Relaxed structures: Pm-3m ScAl3(100) on Pnma SrNbO3(010)

2 cells of ScAl3(100) on 1 of SrNbO3(010), with [01-1] along [100]; the film is strained by −1.5% and −1.6% in the plane and +1.1% along its normal. The learned potential PET-MAD placed the film on the substrate, for up to three pairs of terminations. DFT then relaxed up to 6 Å on each side of the interface, with the rest of the substrate held and the rest of the film rigid, and the same atoms of each slab alone.

The interface (18 Al, 6 Nb, 18 O, 6 Sc and 6 Sr atoms), relaxed in r2SCAN+rVV10:
54
Lattice="5.6759 0 0 0 5.6838 0 0 0 35.84" pbc="T T F"
O 0.062 0.276 6.741
O 2.923 2.554 6.741
Sr 2.696 0.089 6.899
Sr 5.523 2.749 6.901
O 1.268 4.12 8.574
O 4.104 4.405 8.579
Nb 2.821 2.851 8.726
Nb 5.66 5.675 8.726
O 1.55 1.28 8.916
O 4.391 1.563 8.925
O 2.805 3.05 10.744
O 5.65 5.47 10.745
Sr 2.918 0.006 10.799
Sr 0.081 2.835 10.802
O 4.34 1.496 12.547
O 1.502 1.341 12.55
Nb 2.85 2.846 12.78
Nb 0.012 5.675 12.78
O 1.348 4.183 12.873
O 4.186 4.338 12.87
O 0.011 0.28 14.719
O 2.857 2.558 14.719
Sr 2.841 0.075 14.831
Sr 5.673 2.762 14.831
O 1.425 4.257 16.137
O 4.263 4.264 16.143
O 1.426 1.419 16.877
O 4.264 1.419 16.879
Nb 2.844 2.998 16.859
Nb 0.011 5.524 16.859
Al 1.427 1.418 18.739
Al 4.265 1.419 18.739
Al 1.427 4.261 18.92
Al 4.265 4.26 18.919
Sc 0.008 0.03 20.869
Sc 2.846 2.807 20.869
Al 0.009 2.865 20.884
Al 2.846 5.656 20.884
Al 1.428 1.418 22.947
Al 4.266 1.419 22.947
Al 1.428 4.261 22.961
Al 4.266 4.26 22.961
Al 0.012 2.839 25.003
Sc 2.846 2.84 25.012
Sc 0.008 5.681 25.012
Al 2.85 5.681 25.003
Al 1.431 1.422 27.093
Al 4.268 1.422 27.094
Al 1.43 4.264 27.094
Al 4.269 4.264 27.093
Sc 0.008 0.003 29.125
Al 2.847 0.004 29.135
Al 0.009 2.846 29.135
Sc 2.846 2.845 29.125

The strained slab of Pm-3m ScAl3(100) alone (18 Al and 6 Sc atoms), relaxed in r2SCAN+rVV10:
24
Lattice="5.6759 0 0 0 5.6838 0 0 0 24" pbc="T T F"
Al 4.273 1.415 6.85
Al 1.435 4.257 6.85
Al 1.435 1.415 6.851
Al 4.273 4.257 6.851
Al 0.017 2.836 8.908
Sc 2.855 2.836 8.941
Sc 0.017 5.678 8.941
Al 2.854 5.678 8.908
Al 1.435 1.415 10.995
Al 4.274 1.415 10.995
Al 1.436 4.257 10.995
Al 4.273 4.256 10.995
Al 0.02 2.835 13.049
Al 2.858 5.677 13.049
Sc 2.854 2.835 13.058
Sc 0.016 5.677 13.058
Al 1.44 1.417 15.14
Al 4.276 1.417 15.141
Al 1.438 4.259 15.141
Al 4.278 4.259 15.14
Al 2.855 0 17.182
Al 0.017 2.842 17.182
Sc 2.854 2.841 17.172
Sc 0.016 5.683 17.172

The interface (18 Al, 6 Nb, 18 O, 6 Sc and 6 Sr atoms), relaxed in r2SCAN+rVV10:
54
Lattice="5.6759 0 0 0 5.6838 0 0 0 35.84" pbc="T T F"
O 0.062 0.276 6.602
O 2.923 2.554 6.602
Sr 2.696 0.089 6.761
Sr 5.523 2.749 6.763
O 1.268 4.12 8.436
O 4.104 4.405 8.44
Nb 2.821 2.851 8.587
Nb 5.66 5.675 8.587
O 1.55 1.28 8.778
O 4.391 1.563 8.787
O 2.805 3.05 10.606
O 5.65 5.47 10.606
Sr 2.918 0.006 10.66
Sr 0.081 2.835 10.663
O 4.366 1.522 12.407
O 1.53 1.31 12.472
Nb 2.846 2.847 12.635
Nb 0.009 5.671 12.636
O 1.311 4.147 12.746
O 4.149 4.371 12.709
O 5.585 0.214 14.582
O 2.953 2.627 14.582
Sr 2.913 0.057 14.767
Sr 5.603 2.782 14.769
O 1.425 4.261 16.038
O 4.258 1.414 16.619
O 1.422 1.421 16.708
Nb 2.776 2.897 16.709
O 4.265 4.258 16.659
Nb 0.072 5.624 16.71
Al 4.261 1.416 18.628
Sc 1.423 1.419 18.924
Sc 4.264 4.258 18.91
Al 1.426 4.261 19.035
Al 2.87 0.02 20.965
Al 2.845 2.841 21.011
Al 5.657 2.816 20.966
Al 0.007 5.678 21.011
Al 1.426 4.259 23.044
Sc 1.426 1.417 23.052
Al 4.264 1.417 23.08
Sc 4.264 4.26 23.054
Al 0.007 2.837 25.121
Al 2.846 2.84 25.122
Al 0.008 5.682 25.122
Al 2.845 5.679 25.121
Sc 1.423 1.417 27.164
Al 4.263 1.418 27.227
Al 1.425 4.26 27.227
Sc 4.261 4.26 27.164
Al 2.845 0 29.298
Al 0.006 2.842 29.298
Al 2.845 2.841 29.293
Al 0.007 5.683 29.293

The strained slab of Pm-3m ScAl3(100) alone (18 Al and 6 Sc atoms), relaxed in r2SCAN+rVV10:
24
Lattice="5.6759 0 0 0 5.6838 0 0 0 24" pbc="T T F"
Sc 1.429 1.415 6.773
Sc 4.268 4.257 6.773
Al 4.267 1.415 6.923
Al 1.43 4.257 6.923
Al 0.011 2.835 8.861
Al 2.849 2.836 8.861
Al 0.011 5.678 8.861
Al 2.849 5.677 8.861
Sc 1.43 1.414 10.942
Sc 4.268 4.256 10.942
Al 4.267 1.414 10.958
Al 1.43 4.256 10.958
Al 0.011 2.834 13.004
Al 2.849 2.836 13.005
Al 0.011 5.678 13.005
Al 2.849 5.676 13.004
Sc 1.426 1.414 15.048
Sc 4.264 4.256 15.048
Al 4.266 1.414 15.111
Al 1.428 4.256 15.111
Al 0.01 2.839 17.181
Al 2.848 2.837 17.177
Al 0.01 5.679 17.177
Al 2.848 5.681 17.181

The interface (18 Al, 6 Nb, 18 O, 6 Sc and 6 Sr atoms), relaxed in r2SCAN+rVV10:
54
Lattice="5.6759 0 0 0 5.6838 0 0 0 36" pbc="T T F"
O 1.391 1.431 6.525
O 4.231 1.425 6.529
Nb 5.648 0.024 6.6
Nb 2.81 2.834 6.599
O 1.398 4.272 6.634
O 4.234 4.267 6.631
Sr 5.636 2.855 8.419
Sr 2.797 5.68 8.42
O 5.674 0.112 8.538
O 2.835 2.727 8.537
O 1.26 4.108 10.444
O 4.098 4.42 10.442
Nb 2.837 2.849 10.545
Nb 5.674 5.68 10.545
O 1.567 1.271 10.661
O 4.404 1.574 10.662
Sr 2.879 0.001 12.524
Sr 0.042 2.843 12.525
O 2.833 2.977 12.555
O 5.67 5.55 12.556
O 1.431 1.42 14.504
O 4.269 1.421 14.505
Nb 2.85 2.852 14.59
O 1.429 4.262 14.64
O 4.268 4.263 14.641
Nb 0.012 5.674 14.591
Sr 2.848 0.039 16.32
Sr 0.011 2.803 16.32
O 0.015 0.086 16.694
O 2.852 2.753 16.694
Sc 0.015 0.011 18.778
Sc 2.853 2.825 18.778
Al 0.015 2.852 19.396
Al 2.853 5.668 19.396
Al 1.435 1.418 21.176
Al 4.272 1.417 21.176
Al 1.435 4.259 21.184
Al 4.272 4.26 21.184
Al 0.016 2.839 23.294
Sc 2.854 2.837 23.293
Sc 0.016 5.682 23.293
Al 2.854 5.679 23.294
Al 1.435 1.418 25.346
Al 4.273 1.416 25.345
Al 1.435 4.258 25.345
Al 4.273 4.26 25.346
Sc 2.85 2.838 27.389
Sc 0.012 5.68 27.389
Al 0.014 2.838 27.452
Al 2.852 5.68 27.452
Al 1.434 1.419 29.518
Al 4.272 1.421 29.522
Al 1.434 4.263 29.522
Al 4.272 4.261 29.518
